Relaxed structures: Ge/CdS on Ge0.90625Sn0.09375(110)

Each layer is strained to the substrate's lattice, and an alloy is one quasirandom cell.

Bulk CdS, strained in its (110) plane (CdS), relaxed in r2SCAN+rVV10:
{"group": "Imm2", "cell": {"a": 4.054, "b": 4.249, "c": 5.733}, "sites": [["Cd", "2a", 0, 0, 0.0059], ["S", "2b", 0, 0.5, 0.2441]]}

A superlattice of the two layers (8 Cd, 16 Ge and 8 S atoms), relaxed in r2SCAN:
32
Lattice="4.0538 0 0 0 5.733 0 0 0 32.8858" pbc="T T T"
Ge 2.027 4.482 0.978
Ge 0 0.133 1.058
Ge 0 1.727 2.949
Ge 2.027 3.138 3.009
Ge 0 0.256 4.934
Ge 2.027 4.571 4.994
Ge 0 1.708 6.926
Ge 2.027 3.127 6.977
Ge 0 0.261 8.913
Ge 2.027 4.575 8.964
Ge 0 1.706 10.895
Ge 2.027 3.124 10.955
Ge 0 0.273 12.879
Ge 2.027 4.595 12.94
Ge 2.027 3 14.831
Ge 0 1.616 14.911
S 2.027 4.074 16.906
Cd 0 5.689 16.862
Cd 2.027 2.61 19.036
S 0 1.121 19.126
S 2.027 3.986 21.164
Cd 0 5.486 21.243
Cd 2.027 2.627 23.293
S 0 1.125 23.353
S 2.027 3.992 25.421
Cd 0 5.494 25.481
Cd 2.027 2.62 27.531
S 0 1.119 27.611
S 2.027 3.988 29.649
Cd 0 5.476 29.739
S 0 1.207 31.869
Cd 2.027 2.822 31.912
